Relaxed structures: Au(111) on Ta-ended Ta2N(0001) (ε-Fe2N structure)

The metal film is strained to fit the substrate, and the learned potential PET-MAD placed it. DFT then relaxed the substrate's upper half and the film's two nearest planes, with the rest of the film rigid.

The strained film alone (52 Au atoms), relaxed in r2SCAN+rVV10:
52
Lattice="10.5579 0 0 5.2789 9.1434 0 0 0 28.8872" pbc="T T F"
Au 10.413 0.213 16.162
Au 2.703 0.935 16.164
Au 5.544 1.634 16.167
Au 8.389 2.329 16.153
Au 11.209 3.049 16.167
Au 3.509 3.744 16.171
Au 6.359 4.432 16.163
Au 9.19 5.173 16.167
Au 12.039 5.839 16.166
Au 4.336 6.531 16.175
Au 7.174 7.26 16.164
Au 10.027 7.969 16.173
Au 12.861 8.672 16.177
Au 5.968 0.001 18.537
Au 8.812 0.71 18.53
Au 1.092 1.411 18.531
Au 3.938 2.106 18.529
Au 6.779 2.813 18.527
Au 9.616 3.526 18.535
Au 12.457 4.223 18.531
Au 4.746 4.916 18.538
Au 7.581 5.628 18.532
Au 10.429 6.335 18.535
Au 13.282 7.035 18.534
Au 5.555 7.737 18.524
Au 8.401 8.442 18.528
Au 4.343 0.471 20.862
Au 7.185 1.174 20.862
Au 10.028 1.877 20.862
Au 2.313 2.581 20.862
Au 5.155 3.284 20.862
Au 7.998 3.987 20.862
Au 10.84 4.691 20.862
Au 3.125 5.394 20.862
Au 5.967 6.097 20.862
Au 8.81 6.801 20.862
Au 11.652 7.504 20.862
Au 14.495 8.207 20.862
Au 6.779 8.911 20.862
Au 10.434 0.236 23.229
Au 2.719 0.939 23.229
Au 5.561 1.643 23.229
Au 8.404 2.346 23.229
Au 11.246 3.049 23.229
Au 3.531 3.753 23.229
Au 6.373 4.456 23.229
Au 9.216 5.159 23.229
Au 12.058 5.863 23.229
Au 4.343 6.566 23.229
Au 7.186 7.269 23.229
Au 10.028 7.973 23.229
Au 12.87 8.676 23.229

The substrate's slab alone (24 N and 48 Ta atoms), relaxed in r2SCAN+rVV10:
72
Lattice="10.5579 0 0 5.2789 9.1434 0 0 0 28.8872" pbc="T T F"
N 2.64 1.524 5.5
N 7.919 1.524 5.5
N 5.28 3.048 5.5
N 10.559 3.048 5.5
N 5.279 6.095 5.5
N 10.558 6.095 5.5
N 7.919 7.62 5.5
N 13.198 7.62 5.5
Ta 3.474 0 6.427
Ta 8.753 0 6.427
Ta 0.903 1.564 6.427
Ta 6.182 1.564 6.427
Ta 3.543 3.007 6.427
Ta 8.822 3.007 6.427
Ta 6.113 4.572 6.427
Ta 11.392 4.572 6.427
Ta 3.543 6.136 6.427
Ta 8.822 6.136 6.427
Ta 6.182 7.578 6.427
Ta 11.461 7.578 6.427
N 0 0 7.675
N 5.279 0 7.675
N 2.64 4.571 7.675
N 7.919 4.571 7.675
Ta 1.759 0 8.859
Ta 7.038 0 8.859
Ta 4.399 1.523 8.859
Ta 9.678 1.523 8.859
Ta 1.76 3.049 8.859
Ta 7.039 3.049 8.859
Ta 4.398 4.572 8.859
Ta 9.677 4.572 8.859
Ta 7.039 6.095 8.859
Ta 12.318 6.095 8.859
Ta 4.399 7.62 8.859
Ta 9.678 7.62 8.859
N 2.64 1.524 10.122
N 7.918 1.524 10.122
N 5.279 3.047 10.122
N 10.558 3.047 10.122
N 5.279 6.096 10.122
N 10.558 6.096 10.122
N 7.918 7.619 10.122
N 13.197 7.619 10.122
Ta 3.531 0 11.358
Ta 8.81 0 11.358
Ta 0.874 1.514 11.361
Ta 6.153 1.514 11.361
Ta 3.513 3.058 11.361
Ta 8.792 3.058 11.361
Ta 6.17 4.571 11.358
Ta 11.449 4.571 11.358
Ta 3.513 6.085 11.361
Ta 8.792 6.085 11.361
Ta 6.153 7.629 11.361
Ta 11.432 7.629 11.361
N 5.277 0 12.605
N 10.556 0 12.605
N 7.917 4.572 12.605
N 13.196 4.572 12.605
Ta 1.841 0 13.727
Ta 7.12 0 13.727
Ta 4.353 1.597 13.723
Ta 9.632 1.597 13.723
Ta 6.993 2.975 13.723
Ta 12.272 2.975 13.723
Ta 4.48 4.572 13.727
Ta 9.759 4.572 13.727
Ta 6.993 6.169 13.723
Ta 12.272 6.169 13.723
Ta 9.632 7.546 13.723
Ta 14.911 7.546 13.723

The strained film alone (52 Au atoms), relaxed in r2SCAN+rVV10:
52
Lattice="10.5579 0 0 5.2789 9.1434 0 0 0 28.8872" pbc="T T F"
Au 7.83 0.108 16.077
Au 10.672 0.811 16.077
Au 2.957 1.515 16.077
Au 5.799 2.218 16.077
Au 8.642 2.921 16.077
Au 11.484 3.625 16.077
Au 3.769 4.328 16.077
Au 6.612 5.032 16.077
Au 9.454 5.735 16.077
Au 12.296 6.438 16.077
Au 4.581 7.141 16.077
Au 7.424 7.845 16.077
Au 10.266 8.548 16.077
Au 6.205 0.578 18.427
Au 9.048 1.282 18.427
Au 1.332 1.985 18.427
Au 4.175 2.688 18.427
Au 7.017 3.392 18.427
Au 9.86 4.095 18.427
Au 12.702 4.798 18.427
Au 4.987 5.502 18.427
Au 7.829 6.205 18.427
Au 10.672 6.908 18.427
Au 13.514 7.612 18.427
Au 5.799 8.315 18.427
Au 8.642 9.018 18.427
Au 1.741 0.348 20.738
Au 4.584 1.051 20.738
Au 7.426 1.755 20.738
Au 10.269 2.458 20.738
Au 2.553 3.161 20.738
Au 5.396 3.865 20.738
Au 8.238 4.568 20.738
Au 11.081 5.271 20.738
Au 13.923 5.975 20.738
Au 6.208 6.678 20.738
Au 9.05 7.381 20.738
Au 11.893 8.085 20.738
Au 14.735 8.788 20.738
Au 7.832 0.114 23.105
Au 10.675 0.817 23.105
Au 2.959 1.52 23.105
Au 5.802 2.224 23.105
Au 8.644 2.927 23.105
Au 11.487 3.63 23.105
Au 3.771 4.334 23.105
Au 6.614 5.037 23.105
Au 9.456 5.74 23.105
Au 12.299 6.444 23.105
Au 4.584 7.147 23.105
Au 7.426 7.85 23.105
Au 10.268 8.554 23.105
